Relaxed point defects in GaInAs2 (Pna21)

Each is one defect in a periodic cell, named by the atoms that it adds and removes. Nearby atoms may have rearranged, and its site needn't be the most stable one. Unless it was free, the lattice is the bulk crystal's, which may come from another functional.

One As vacancy (As23Ga12In12, charge +3), relaxed in r2SCAN+rVV10:
47
Lattice="-7.14 0 6.8064 0 -8.276 6.8064 7.14 8.276 6.8064" pbc="T T T"
As 0.571 0.862 2.387
Ga -0.595 -1.072 3.364
As -0.537 -0.873 5.827
As 3.127 5.075 5.903
As -4.215 1.15 5.998
As -0.694 -5.331 6.055
As 2.924 1.142 6.074
As -0.637 3.014 6.055
In 0.607 -3.133 6.242
In -2.981 -1.027 6.739
Ga 0.606 1.047 6.801
Ga 4.181 3.082 6.839
As -3.112 -5.058 9.214
As 0.534 0.942 9.244
As -3.1 3.126 9.23
As 4.039 3.184 9.268
As -2.948 -1.165 9.37
As 0.656 5.277 9.386
As 4.222 7.142 9.442
As -6.488 -3.042 9.481
As 4.227 -1.068 9.453
In -4.23 -7.273 10.176
Ga -4.149 -3.113 10.238
In -0.61 3.128 10.209
In 6.471 3.063 10.207
Ga 2.979 5.167 10.183
In -0.86 -5.605 10.305
Ga -0.859 -0.633 10.349
In -4.201 0.984 10.282
In 2.935 1.05 10.307
Ga 3.514 -3.143 10.367
As 3.049 5.079 12.627
As -0.478 7.328 12.647
As -3.986 -3.194 12.676
As -0.507 -0.904 12.691
As -0.655 3.033 12.835
As 2.911 1.136 12.901
Ga -6.521 -7.256 13.556
Ga -2.983 -5.201 13.595
In 0.65 -3.088 13.563
In 4.245 -0.993 13.638
Ga 0.582 1.092 13.61
Ga 4.114 3.128 13.574
In 0.63 5.17 13.638
In -2.947 -1.002 13.651
As 0.481 0.942 16.04
Ga -0.544 -1.044 17.011

One As vacancy (As23Ga12In12, charge -3), loosely relaxed in r2SCAN+rVV10:
47
Lattice="-7.14 0 6.8064 0 -8.276 6.8064 7.14 8.276 6.8064" pbc="T T T"
Ga -0.673 -0.711 3.515
As -0.596 2.918 5.719
As 3.094 5.085 5.814
As -0.717 -5.136 5.883
As -0.502 -0.943 5.983
As 2.946 1.133 6.095
As -4.318 1.179 6.063
Ga 4.14 3.114 6.805
In 0.627 -3.125 6.919
In -2.975 -0.955 6.868
Ga 0.575 1.094 6.852
Ga 0.458 -6.984 7.006
As -3.019 3.177 9.189
As 4.025 3.236 9.25
As -2.803 -5.144 9.303
As 0.499 0.899 9.309
As 4.207 -1.141 9.438
As 0.579 5.279 9.424
As 0.547 -3.36 9.54
As -6.424 -2.74 9.464
As -2.965 -1.036 9.514
As 4.148 7.116 9.475
In -0.054 -6.465 9.637
Ga 2.936 -3.156 10.134
In 6.515 3.33 10.109
In -4.213 -7.193 10.204
Ga -4.058 -3.141 10.174
Ga -0.581 -1.184 10.178
In 2.956 1.021 10.213
In -4.453 1.146 10.226
In -0.649 3.088 10.244
Ga 2.898 5.174 10.217
As -4.067 -3.228 12.656
As -0.473 -0.959 12.656
As 3.046 5.114 12.678
As 2.92 1.156 12.854
As -0.639 3.076 12.886
Ga -2.872 -5.215 13.518
In 0.603 -3.228 13.548
In -2.925 -1.044 13.602
In 4.201 -1.022 13.649
Ga 0.581 1.056 13.612
In 0.615 5.299 13.646
Ga 4.145 3.143 13.654
As 0.451 1.036 16.063
Ga -0.607 -0.992 17.049
As -0.492 -0.787 19.507

One As vacancy (As23Ga12In12, charge +1), relaxed in r2SCAN+rVV10:
47
Lattice="-7.14 0 6.8064 0 -8.276 6.8064 7.14 8.276 6.8064" pbc="T T T"
Ga -0.548 -1.198 3.57
As 3.083 5.098 5.827
As -0.68 -5.186 6.006
As -0.48 -0.929 5.978
As -4.158 1.131 6.05
As 2.878 1.151 5.973
As -0.649 2.978 6.033
Ga 4.117 3.104 6.761
In 0.689 -3.101 6.89
In -2.954 -1.071 6.868
Ga 0.617 1.085 6.903
As 4.05 3.199 9.226
As -2.85 -5.126 9.294
As 0.505 0.917 9.326
As -3.166 3.173 9.269
As -6.355 -3.012 9.414
As 4.215 -1.104 9.412
As 0.664 5.259 9.418
As 0.577 -3.055 9.519
As -3.082 -0.997 9.492
As 4.32 7.164 9.453
In -4.749 1.136 10.127
In 6.499 3.142 10.146
In -4.154 -7.23 10.189
In -0.318 -5.487 10.193
Ga -4.018 -3.132 10.221
Ga 2.961 -3.066 10.174
Ga -0.708 -1.01 10.24
In -0.688 3.076 10.218
Ga 3.009 5.159 10.204
In 2.954 1.028 10.252
As -0.522 7.305 12.617
As -4.046 -3.194 12.662
As -0.511 -0.931 12.679
As 3.104 5.049 12.653
As 2.908 1.137 12.875
As -0.669 3.028 12.85
Ga -6.536 -7.178 13.081
Ga -2.973 -5.136 13.636
In 0.635 -3.12 13.577
In -2.96 -0.984 13.59
In 4.19 -1.021 13.627
Ga 0.566 1.061 13.604
In 0.659 5.167 13.582
Ga 4.142 3.075 13.653
As 0.525 0.956 16.06
Ga -0.591 -1.059 16.949

One As vacancy (As23Ga12In12, charge -1), relaxed in r2SCAN+rVV10:
47
Lattice="-7.14 0 6.8064 0 -8.276 6.8064 7.14 8.276 6.8064" pbc="T T T"
Ga -0.168 -0.862 3.531
As -0.64 2.945 5.784
As 3.079 5.104 5.837
As -0.735 -5.104 5.9
As -0.519 -0.889 5.962
As 2.883 1.13 6.044
As -4.364 1.17 6.125
In 0.643 -3.064 6.819
In -3.011 -0.992 6.811
Ga 4.117 3.108 6.77
Ga 0.564 1.108 6.871
Ga 0.408 -6.911 7.093
As -2.946 -5.171 9.245
As 4.048 3.186 9.227
As 0.498 0.921 9.306
As -3.21 3.024 9.27
As 4.245 -1.162 9.436
As -2.967 -1.103 9.443
As 0.663 5.267 9.42
As 0.629 -3.118 9.457
As -6.368 -2.986 9.45
As 4.479 7.215 9.517
In -0.331 -5.672 9.668
In 6.513 3.148 10.114
Ga -4.008 -3.172 10.197
Ga 2.991 -3.163 10.167
Ga -0.619 -1.089 10.201
In -4.75 0.783 10.23
In 2.951 0.987 10.225
In -0.711 3.065 10.234
Ga 3.06 5.203 10.187
In -4.184 -7.281 10.268
As 3.015 5.106 12.635
As -4.042 -3.231 12.658
As -0.505 -0.933 12.65
As 2.916 1.137 12.85
As -0.664 3.064 12.87
In 0.59 -3.172 13.54
Ga -2.94 -5.23 13.588
In -2.949 -1.027 13.603
Ga 0.583 1.062 13.59
Ga 4.11 3.147 13.588
In 0.588 5.281 13.619
In 4.22 -1.01 13.68
As 0.526 0.942 16.045
Ga -0.569 -1.026 17.065
As -0.479 -0.761 19.554

One As vacancy (As23Ga12In12, charge +2, atomic moments summing to 0.4 μB), relaxed in r2SCAN+rVV10:
47
Lattice="-7.14 0 6.8064 0 -8.276 6.8064 7.14 8.276 6.8064" pbc="T T T"
As 0.517 0.95 2.437
Ga -0.59 -1.036 3.389
As -0.523 -0.916 5.86
As 3.101 5.066 5.884
As -0.709 -5.352 6.046
As -4.221 1.137 6.013
As 2.92 1.131 6.044
As -0.629 3.01 5.956
In 0.587 -3.172 6.485
In -2.973 -1.03 6.769
Ga 0.592 1.054 6.771
Ga 4.165 3.073 6.821
As 0.507 0.914 9.231
As -3.074 3.115 9.199
As -3.059 -5.064 9.257
As 4.033 3.183 9.261
As -6.511 -3.012 9.45
As -2.967 -1.189 9.4
As 4.213 -1.09 9.436
As 0.653 5.265 9.43
As 4.229 7.135 9.441
In -0.554 -5.057 10.099
In -4.175 -7.266 10.195
Ga -4.196 -3.149 10.221
In -4.216 0.982 10.235
In -0.625 3.102 10.221
In 6.48 3.088 10.2
Ga 2.985 5.167 10.202
Ga 3.388 -3.167 10.315
Ga -0.814 -0.762 10.327
In 2.919 1.038 10.278
As 3.059 5.072 12.64
As -4.035 -3.211 12.678
As -0.493 -0.949 12.697
As -0.487 7.324 12.658
As -0.66 3.01 12.842
As 2.903 1.135 12.887
Ga -6.526 -7.268 13.61
Ga -2.954 -5.203 13.551
In 0.629 -3.149 13.618
In -2.952 -1.019 13.622
In 4.224 -1.006 13.627
Ga 0.578 1.063 13.618
Ga 4.104 3.12 13.621
In 0.627 5.157 13.62
As 0.505 0.946 16.06
Ga -0.558 -1.047 17.024

One As vacancy (As23Ga12In12, charge -2, atomic moments summing to 0.6 μB), relaxed in r2SCAN+rVV10:
47
Lattice="-7.14 0 6.8064 0 -8.276 6.8064 7.14 8.276 6.8064" pbc="T T T"
Ga -0.523 -0.764 3.539
As -0.618 2.928 5.748
As 3.084 5.104 5.817
As -0.72 -5.125 5.866
As -0.503 -0.932 5.997
As 2.907 1.139 6.094
As -4.333 1.182 6.084
In -2.994 -0.964 6.844
Ga 4.123 3.126 6.785
In 0.634 -3.121 6.902
Ga 0.546 1.106 6.877
Ga 0.437 -6.97 6.993
As -3.071 3.179 9.218
As 4.028 3.233 9.234
As -2.817 -5.175 9.283
As 0.501 0.895 9.321
As 4.21 -1.132 9.425
As 0.612 5.278 9.421
As 0.552 -3.324 9.527
As -6.395 -2.807 9.453
As -2.968 -1.059 9.487
As 4.249 7.154 9.49
In -0.151 -6.33 9.605
Ga 2.928 -3.124 10.147
In 6.513 3.281 10.089
In -4.215 -7.214 10.228
Ga -4.029 -3.156 10.192
Ga -0.588 -1.169 10.191
In 2.96 1.026 10.219
In -4.455 1.089 10.246
Ga 2.949 5.182 10.222
In -0.654 3.077 10.251
As -4.061 -3.228 12.661
As -0.48 -0.953 12.657
As 3.035 5.108 12.675
As 2.919 1.155 12.852
As -0.653 3.068 12.886
Ga -2.891 -5.215 13.543
In 0.597 -3.216 13.548
In -2.931 -1.035 13.592
Ga 0.584 1.058 13.605
Ga 4.146 3.139 13.63
In 0.601 5.293 13.628
In 4.205 -1.013 13.655
As 0.47 1.002 16.056
Ga -0.608 -1.01 17.048
As -0.493 -0.784 19.509

One Ga vacancy (As24Ga11In12, charge -3), loosely relaxed in r2SCAN+rVV10:
47
Lattice="-7.14 0 6.8064 0 -8.276 6.8064 7.14 8.276 6.8064" pbc="T T T"
As 0.474 0.879 2.126
Ga -0.53 -0.96 3.397
As 3.108 5.111 5.84
As -0.501 -0.948 5.87
As 2.916 1.144 6.021
As -0.617 3.007 6.011
As -0.537 -5.517 6.14
In 0.543 -3.217 6.749
In -3 -0.887 6.745
Ga 0.588 1.031 6.811
Ga 4.157 3.11 6.8
As -3.071 -5.082 9.241
As -3.084 3.174 9.22
As 0.506 0.916 9.268
As 4.083 3.199 9.266
As 0.636 -3.055 9.426
As -6.505 -3.006 9.448
As -2.925 -1.102 9.419
As 4.232 -1.139 9.431
As 0.644 5.258 9.446
As 4.235 7.157 9.447
In -0.578 -5.326 10.153
Ga -4.145 -3.1 10.181
Ga 2.98 -3.124 10.177
Ga -0.595 -1.088 10.194
In -4.351 1.014 10.16
In 2.951 1.016 10.239
In -0.651 3.083 10.215
Ga 2.996 5.181 10.221
In -4.198 -7.24 10.321
In 6.528 3.106 10.343
As -4.079 -3.215 12.647
As -0.486 -0.94 12.654
As 3.048 5.107 12.674
As -4.48 -7.08 12.945
As 2.939 1.156 12.87
As -0.637 3.019 12.853
Ga -2.993 -5.26 13.526
In 0.656 -3.113 13.616
In -2.951 -1.04 13.596
In 4.338 -0.995 13.598
Ga 0.605 1.046 13.643
Ga 4.255 3.156 13.558
In 0.551 5.279 13.59
As 0.488 0.92 16.081
Ga -0.59 -1.07 17.137
As -0.354 -0.693 19.545

One Ga vacancy (As24Ga11In12, charge -2, atomic moments summing to 0.6 μB), relaxed in r2SCAN+rVV10:
47
Lattice="-7.14 0 6.8064 0 -8.276 6.8064 7.14 8.276 6.8064" pbc="T T T"
As 0.475 0.863 2.132
Ga -0.533 -0.949 3.422
As 3.108 5.111 5.844
As -0.506 -0.978 5.891
As 2.915 1.149 6.02
As -0.606 3.006 6.018
As -0.588 -5.469 6.083
In 0.601 -3.222 6.784
In -2.995 -0.879 6.762
Ga 0.59 1.022 6.815
Ga 4.155 3.116 6.802
As -3.098 3.169 9.217
As -3.058 -5.091 9.255
As 0.491 0.915 9.268
As 4.072 3.207 9.264
As 0.633 -3.073 9.443
As -6.496 -2.996 9.448
As -2.931 -1.1 9.418
As 4.217 -1.139 9.427
As 4.248 7.16 9.445
As 0.648 5.261 9.456
In -0.565 -5.348 10.168
Ga -4.135 -3.098 10.178
Ga 2.982 -3.129 10.184
Ga -0.602 -1.093 10.189
In -4.363 1.015 10.166
In 2.939 1.019 10.231
In -0.665 3.089 10.21
Ga 2.997 5.195 10.219
In -4.189 -7.242 10.323
In 6.527 3.101 10.283
As -4.061 -3.217 12.64
As -0.495 -0.939 12.648
As 3.08 5.114 12.671
As -4.462 -7.064 12.931
As 2.92 1.142 12.867
As -0.641 3.037 12.854
Ga -2.978 -5.251 13.533
In 0.658 -3.105 13.621
In -2.954 -1.027 13.596
In 4.338 -1 13.597
Ga 0.589 1.051 13.639
Ga 4.21 3.117 13.598
In 0.598 5.274 13.604
As 0.502 0.911 16.076
Ga -0.608 -1.062 17.105
As -0.363 -0.705 19.512

One In vacancy (As24Ga12In11, charge -3), loosely relaxed in r2SCAN+rVV10:
47
Lattice="-7.14 0 6.8064 0 -8.276 6.8064 7.14 8.276 6.8064" pbc="T T T"
As 0.478 0.953 2.446
Ga -0.563 -1.017 3.504
As 3.072 5.069 5.827
As -0.299 -1.176 5.928
As 2.904 1.128 6.037
As -0.672 3.018 6.009
As -4.222 1.105 6.069
As -0.505 -4.983 6.199
Ga 0.512 0.978 6.733
In -2.783 -1.019 6.768
Ga 4.148 3.091 6.799
As 0.645 -3.008 9.127
As -3.082 -5.088 9.248
As 0.482 0.925 9.231
As -3.087 3.215 9.221
As 4.096 3.198 9.269
As -6.48 -2.989 9.441
As 4.217 -1.156 9.407
As -2.892 -1.146 9.431
As 0.653 5.259 9.449
As 4.237 7.142 9.441
In -4.194 -7.257 10.242
In -0.583 -5.075 10.167
Ga 2.867 -3.111 10.156
Ga -0.523 -1.151 10.184
In -4.196 1.013 10.185
In 2.93 1.007 10.182
In -0.652 3.079 10.193
Ga 2.995 5.167 10.22
Ga -4.128 -3.115 10.285
In 6.53 3.138 10.378
As -4.408 -3.227 12.716
As -0.528 -0.953 12.662
As 3.098 5.075 12.668
As -0.497 7.366 12.654
As 2.901 1.148 12.835
As -0.647 3.031 12.835
Ga -3.048 -5.08 13.519
In -3.036 -1.155 13.54
Ga -6.617 -7.124 13.587
In 0.624 -3.121 13.611
In 4.191 -1.023 13.608
Ga 0.558 1.039 13.623
Ga 4.259 3.087 13.577
In 0.656 5.198 13.635
As 0.48 0.966 16.085
Ga -0.599 -1.046 17.006

One In vacancy (As24Ga12In11, charge -2, atomic moments summing to 0.6 μB), loosely relaxed in r2SCAN+rVV10:
47
Lattice="-7.14 0 6.8064 0 -8.276 6.8064 7.14 8.276 6.8064" pbc="T T T"
As 0.473 0.957 2.443
Ga -0.545 -1.016 3.49
As 3.053 5.077 5.835
As -0.262 -1.172 5.912
As 2.88 1.17 6.031
As -0.728 3.033 6.006
As -4.215 1.064 6.065
As -0.485 -5.01 6.197
In -2.774 -1.074 6.784
Ga 0.494 0.988 6.753
Ga 4.149 3.112 6.803
As 0.648 -3.006 9.109
As 0.475 0.929 9.24
As -3.094 3.225 9.249
As -3.073 -5.095 9.255
As 4.096 3.194 9.268
As -6.505 -3.007 9.417
As -2.894 -1.137 9.44
As 4.215 -1.148 9.427
As 4.251 7.141 9.449
As 0.66 5.263 9.451
In -4.192 -7.266 10.235
In -0.575 -5.063 10.167
Ga -4.159 -3.107 10.215
Ga 2.855 -3.096 10.172
Ga -0.518 -1.146 10.185
In -4.207 1.025 10.186
In 2.926 1.014 10.19
In -0.644 3.09 10.193
Ga 3.005 5.166 10.21
In 6.523 3.118 10.376
As -0.504 7.347 12.647
As -4.289 -3.175 12.665
As -0.531 -0.95 12.658
As 3.11 5.056 12.656
As 2.905 1.139 12.84
As -0.651 3.03 12.829
Ga -6.62 -7.164 13.586
Ga -3.1 -5.144 13.582
In 0.607 -3.125 13.621
In -3.029 -1.062 13.582
In 4.192 -1.028 13.614
Ga 0.559 1.048 13.625
Ga 4.258 3.077 13.586
In 0.658 5.187 13.613
As 0.486 0.963 16.081
Ga -0.594 -1.046 17.001

One interstitial As atom (As25Ga12In12, charge +1), loosely relaxed in r2SCAN+rVV10:
49
Lattice="-7.14 0 6.8064 0 -8.276 6.8064 7.14 8.276 6.8064" pbc="T T T"
As 0.479 0.848 2.454
Ga -0.618 -1.165 3.285
As -0.53 -1.088 5.713
As 3.078 1.2 5.94
As 3.092 5.156 5.854
As -0.683 -5.282 6.05
As -0.633 2.985 6.242
Ga 0.776 0.806 6.438
In -2.923 -0.91 6.779
Ga 4.185 3.205 6.788
In 0.596 -3.162 6.898
As -0.934 1.424 8.379
As 1.056 0.108 8.87
As 4.076 3.306 9.231
As -3.123 -5.034 9.304
As -3.271 3.407 9.262
As -6.484 -3.077 9.369
As -2.954 -1.068 9.405
As 4.184 7.216 9.418
As 4.2 -1.046 9.493
As 0.674 5.347 9.461
As 0.51 -3.167 9.566
In -4.202 1.117 10.128
In -4.271 -7.208 10.212
Ga -4.188 -3.041 10.222
Ga 2.847 -2.945 10.245
Ga -0.658 -1.17 10.223
In 6.503 3.096 10.23
In -0.787 3.334 10.193
Ga 3.006 5.24 10.224
In -0.721 -5.376 10.304
In 2.977 1.193 10.276
As -0.496 -0.946 12.647
As -4.116 -3.087 12.666
As 3.112 5.144 12.662
As -0.49 7.34 12.669
As -4.255 -7.056 12.847
As -0.64 3.006 12.789
As 2.896 1.214 12.887
Ga -6.581 -7.224 13.622
Ga -3.099 -5.053 13.629
In 4.207 -0.948 13.607
Ga 0.568 1.045 13.598
In 0.658 5.154 13.556
In 0.69 -3.065 13.658
In -2.916 -0.99 13.679
Ga 4.146 3.169 13.651
As 0.447 0.943 16.037
Ga -0.614 -1.016 17.036

One interstitial As atom (As25Ga12In12, charge +3), loosely relaxed in r2SCAN+rVV10:
49
Lattice="-7.14 0 6.8064 0 -8.276 6.8064 7.14 8.276 6.8064" pbc="T T T"
As 0.427 0.912 2.436
Ga -0.599 -1.058 3.442
As -0.496 -0.93 5.882
As 3.108 5.077 5.92
As -0.654 -5.253 6.043
As -4.24 1.139 6.074
As 2.978 1.14 6.077
As -0.633 3.026 6.083
In -3.011 -1.162 6.665
In 0.617 -3.109 6.812
Ga 0.666 1.041 6.762
Ga 4.183 3.106 6.825
As -1.914 1.094 8.365
As -3.065 -5.049 9.255
As 0.493 0.924 9.253
As -3.02 3.193 9.256
As 4.048 3.232 9.252
As 0.675 -3.101 9.446
As 4.225 -1.151 9.432
As -2.867 -1.102 9.405
As 0.673 5.334 9.437
As -6.553 -3.015 9.45
As 4.232 7.175 9.484
In -4.222 -7.23 10.219
Ga -4.273 -3.199 10.216
In 6.492 3.075 10.229
Ga 2.991 5.212 10.199
In -0.656 -5.22 10.26
Ga 2.928 -2.979 10.346
Ga -0.511 -1.159 10.269
In -4.361 1.025 10.3
In 3.096 1.059 10.32
In -0.506 3.216 10.345
As -4.085 -3.118 12.628
As 3.005 4.967 12.628
As -0.459 -0.94 12.682
As -0.494 7.355 12.679
As 2.924 1.117 12.912
As -0.637 3.003 12.921
Ga -3.03 -5.088 13.517
Ga -6.578 -7.211 13.612
In 0.655 -3.1 13.635
In -2.884 -1.021 13.618
Ga 0.602 1.039 13.644
Ga 4.174 3.086 13.619
In 0.599 5.195 13.64
In 4.239 -1.018 13.676
As 0.485 0.931 16.074
Ga -0.592 -1.026 17.056

One interstitial As atom (As25Ga12In12, charge -1), loosely relaxed in r2SCAN+rVV10:
49
Lattice="-7.14 0 6.8064 0 -8.276 6.8064 7.14 8.276 6.8064" pbc="T T T"
As 0.426 0.958 2.452
Ga -0.636 -1.071 3.346
As -0.422 -0.848 5.74
As 3.18 1.193 5.749
As 3.059 5.116 5.849
As -0.691 -5.201 6.091
As -4.224 1.162 6.109
As -0.639 3.037 6.058
Ga 0.868 1.174 6.481
Ga 4.198 3.157 6.759
In 0.582 -2.995 6.894
In -2.766 -0.894 6.912
As 1.28 0.101 8.566
As -0.934 0.905 9.064
As 4.013 3.216 9.217
As -3.174 -5.125 9.306
As -3.224 3.381 9.263
As -6.654 -3.093 9.423
As 4.172 7.143 9.428
As 0.438 -2.891 9.538
As -3.204 -1.368 9.472
As 4.238 -1.112 9.523
As 0.662 5.216 9.499
In -4.166 1.025 9.969
In -0.7 -5.144 10.244
Ga 2.802 -2.975 10.22
Ga 2.998 5.159 10.245
In -4.24 -7.293 10.282
Ga -4.406 -3.265 10.268
In 2.918 1.098 10.259
In 6.393 3.047 10.263
In -0.762 3.158 10.293
Ga -0.981 -1.069 10.454
As -4.12 -3.187 12.703
As 3.178 5.173 12.685
As -0.49 7.368 12.685
As -0.546 -0.941 12.824
As 2.869 1.17 12.876
As -0.586 3.094 12.902
Ga -6.59 -7.173 13.635
In 4.191 -0.996 13.61
In 0.729 5.236 13.622
Ga -2.997 -5.129 13.662
In 0.644 -3.11 13.674
In -3.032 -0.993 13.701
Ga 0.544 1.073 13.67
Ga 4.102 3.135 13.657
As 0.46 0.918 16.118
Ga -0.58 -1.104 17.042

One interstitial As atom (As25Ga12In12, charge -3), loosely relaxed in r2SCAN+rVV10:
49
Lattice="-7.14 0 6.8064 0 -8.276 6.8064 7.14 8.276 6.8064" pbc="T T T"
As 0.611 0.887 2.482
Ga -0.586 -1.006 3.446
As 3.195 5.025 5.79
As -0.419 -0.984 5.903
As -0.544 3.035 5.95
As -4.13 1.197 5.984
As -0.592 -5.242 6.107
As 2.896 1.152 6.159
In -2.896 -0.974 6.77
Ga 0.564 1.054 6.86
Ga 4.217 3.086 6.889
In 0.766 -3.154 7.01
As -1.715 4.306 9.057
As -3.041 -5.074 9.272
As 0.467 0.911 9.272
As 4.04 3.272 9.327
As -3.003 -1.158 9.388
As 0.607 5.364 9.351
As 4.242 7.143 9.41
As -6.482 -2.97 9.48
As 4.206 -0.912 9.534
As 0.693 -2.887 9.622
In -0.522 -5.174 10.122
Ga 3.279 -3.134 10.14
In -4.164 -7.27 10.196
Ga -4.142 -3.11 10.215
Ga -0.686 -1.033 10.192
Ga 2.925 5.24 10.207
In 2.853 1.156 10.281
In 6.5 3.181 10.281
In -3.919 1.101 10.365
In -1.369 2.25 10.563
As -3.992 -3.149 12.646
As -0.423 7.372 12.643
As -0.5 -0.855 12.66
As 3.137 5.094 12.65
As 2.928 1.146 12.912
As -0.58 3.07 12.933
In 0.725 -3.021 13.527
Ga -6.457 -7.224 13.645
In 4.267 -1.05 13.571
Ga 4.193 3.11 13.637
Ga -2.802 -5.057 13.676
In -2.907 -0.985 13.712
Ga 0.582 1.091 13.688
In 0.703 5.226 13.651
As -4.391 -5.15 15.535
As 0.52 1.047 16.12
Ga -0.555 -0.947 16.983

One interstitial As atom (As25Ga12In12, charge +2, atomic moments summing to 0.6 μB), loosely relaxed in r2SCAN+rVV10:
49
Lattice="-7.14 0 6.8064 0 -8.276 6.8064 7.14 8.276 6.8064" pbc="T T T"
As 0.461 0.923 2.431
Ga -0.58 -1.05 3.424
As -0.496 -0.942 5.861
As 3.088 5.089 5.89
As -0.656 -5.247 6.042
As -4.24 1.134 6.067
As 2.941 1.151 6.08
As -0.641 3.03 6.064
In -2.98 -1.113 6.725
In 0.638 -3.103 6.797
Ga 0.608 1.042 6.769
Ga 4.165 3.119 6.81
As -1.889 1.023 8.571
As 4.059 3.243 9.249
As -3.074 -5.092 9.256
As 0.551 0.92 9.267
As -3.039 3.289 9.285
As 0.652 -3.077 9.433
As -6.538 -3.012 9.426
As 4.213 -1.144 9.415
As 0.689 5.335 9.435
As -2.914 -1.169 9.474
As 4.241 7.167 9.471
In -4.226 -7.26 10.23
In -0.65 -5.21 10.247
Ga -4.269 -3.239 10.211
In 6.499 3.095 10.228
Ga 3.008 5.211 10.214
Ga 2.93 -2.998 10.295
Ga -0.532 -1.157 10.282
In -4.315 1.065 10.299
In 3.105 1.063 10.298
In -0.525 3.212 10.314
As -4.063 -3.172 12.629
As 3.032 5.004 12.645
As -0.477 -0.93 12.693
As -0.503 7.354 12.661
As 2.924 1.125 12.894
As -0.647 3.008 12.897
Ga -6.573 -7.214 13.6
Ga -3 -5.139 13.573
In 0.645 -3.102 13.628
In -2.924 -1.021 13.594
Ga 0.597 1.053 13.634
Ga 4.167 3.091 13.619
In 0.607 5.19 13.614
In 4.225 -1.023 13.659
As 0.48 0.941 16.068
Ga -0.599 -1.027 17.03

One interstitial As atom (As25Ga12In12, charge -2, atomic moments summing to 0.5 μB), loosely relaxed in r2SCAN+rVV10:
49
Lattice="-7.14 0 6.8064 0 -8.276 6.8064 7.14 8.276 6.8064" pbc="T T T"
As 0.593 0.885 2.475
Ga -0.587 -1.031 3.417
As 3.198 5.038 5.812
As -0.441 -0.961 5.873
As -4.127 1.189 5.991
As -0.551 3.05 5.954
As -0.595 -5.241 6.112
As 2.924 1.145 6.161
In -2.908 -0.983 6.783
Ga 0.563 1.067 6.817
Ga 4.205 3.096 6.903
In 0.714 -3.105 6.966
As -1.699 4.344 9.03
As 0.465 0.873 9.243
As -3.016 -5.066 9.278
As 4.034 3.274 9.332
As -6.484 -2.989 9.45
As -2.973 -1.174 9.41
As 0.621 5.403 9.368
As 4.239 7.154 9.41
As 0.738 -2.907 9.587
As 4.206 -0.894 9.55
In -0.503 -5.165 10.133
In -4.149 -7.251 10.198
Ga -4.151 -3.123 10.226
Ga 3.299 -3.116 10.178
Ga -0.651 -1.07 10.201
Ga 2.936 5.247 10.212
In 2.841 1.169 10.299
In 6.492 3.183 10.29
In -4.017 1.016 10.365
In -1.307 2.307 10.479
As -0.428 7.384 12.649
As -4.02 -3.159 12.663
As -0.5 -0.878 12.668
As 3.123 5.091 12.656
As 2.921 1.156 12.921
As -0.612 3.025 12.916
In 0.734 -3.026 13.548
Ga -6.445 -7.217 13.639
In 4.266 -1.03 13.58
Ga 4.189 3.116 13.642
In 0.675 5.207 13.609
Ga -2.83 -5.078 13.659
In -2.905 -1.011 13.73
Ga 0.584 1.069 13.695
As -4.336 -5.172 15.618
As 0.531 1.069 16.125
Ga -0.552 -0.908 16.994

One interstitial Ga atom (As24Ga13In12, charge +3), loosely relaxed in r2SCAN+rVV10:
49
Lattice="-7.14 0 6.8064 0 -8.276 6.8064 7.14 8.276 6.8064" pbc="T T T"
As 0.514 0.854 2.405
Ga -0.616 -1.078 3.383
As -0.534 -0.913 5.828
As -0.759 -5.444 5.989
As 2.878 1.25 6.01
As -0.659 2.996 5.999
As 3.116 5.129 6.004
In 0.334 -3.235 6.571
In -2.976 -0.955 6.798
Ga 0.57 1.033 6.811
Ga 4.198 3.122 6.841
Ga 2.478 -2.119 8.076
As 0.494 0.912 9.237
As -3.107 -5.025 9.282
As -3.038 3.187 9.278
As 4.049 3.202 9.266
As -6.549 -3.044 9.44
As 0.649 -3.035 9.425
As -2.914 -1.097 9.432
As 0.678 5.184 9.441
As 4.215 -1.094 9.478
As 4.21 7.171 9.451
Ga -4.218 -3.022 10.111
In -4.209 -7.237 10.221
In -0.679 -5.341 10.171
Ga -0.593 -1.044 10.17
In -4.216 1.031 10.196
In 6.482 3.036 10.175
Ga 3.008 5.183 10.207
In 2.896 1.082 10.259
In -0.607 3.06 10.259
Ga 3.089 -3.236 10.447
As -0.317 -0.987 12.603
As 3.074 5.139 12.649
As -0.502 7.292 12.628
As -4.082 -3.134 12.682
As -4.241 -7.064 12.839
As 2.91 1.19 12.867
As -0.642 2.971 12.865
In -2.719 -0.748 13.402
Ga -6.538 -7.298 13.588
Ga -2.978 -5.142 13.633
In 0.64 -3.189 13.648
Ga 0.617 1.042 13.621
Ga 4.085 3.169 13.628
In 0.632 5.137 13.603
In 4.233 -0.919 13.651
As 0.503 0.899 16.044
Ga -0.44 -1.112 16.997

One interstitial In atom (As24Ga12In13, charge +3), relaxed in r2SCAN+rVV10:
49
Lattice="-7.14 0 6.8064 0 -8.276 6.8064 7.14 8.276 6.8064" pbc="T T T"
As 0.515 0.93 2.447
Ga -0.576 -1.044 3.379
As -0.504 -0.963 5.814
As 3.035 5.108 5.836
As -0.686 -5.303 5.994
As 2.93 1.116 6.023
As -4.207 1.161 6.04
As -0.65 2.965 6.012
In 0.621 -3.144 6.703
Ga 0.598 0.997 6.724
In -2.924 -1 6.793
Ga 4.104 3.068 6.817
As -3.11 -5.06 9.232
As 0.604 0.746 9.162
As 4.059 3.204 9.238
As 0.512 -3.066 9.331
As -3.061 3.227 9.27
As 4.217 -1.185 9.426
As -2.939 -1.119 9.408
As 0.695 5.272 9.423
As -6.483 -2.996 9.453
As 4.228 7.17 9.456
Ga 2.763 -3.12 10.108
In -0.454 2.892 10.07
In -4.177 -7.223 10.225
In -0.689 -5.228 10.185
Ga -4.148 -3.09 10.187
Ga -0.643 -1.106 10.169
In -4.183 1.013 10.21
In 3.003 1.019 10.217
In 6.494 3.132 10.184
Ga 3.033 5.18 10.189
In -1.744 5.165 11.353
As -4.059 -3.212 12.629
As -0.514 -0.944 12.61
As 3.118 5.103 12.62
As -0.509 7.358 12.632
As 2.907 1.202 12.808
As -0.658 3.021 12.819
Ga 0.61 0.987 13.542
Ga -6.505 -7.155 13.648
Ga -2.975 -5.148 13.605
In 0.488 -3.121 13.608
In -2.947 -1.057 13.581
Ga 4.144 3.137 13.61
In 4.147 -0.917 13.673
In 0.734 5.172 13.659
As 0.543 1.036 15.965
Ga -0.457 -0.907 16.918
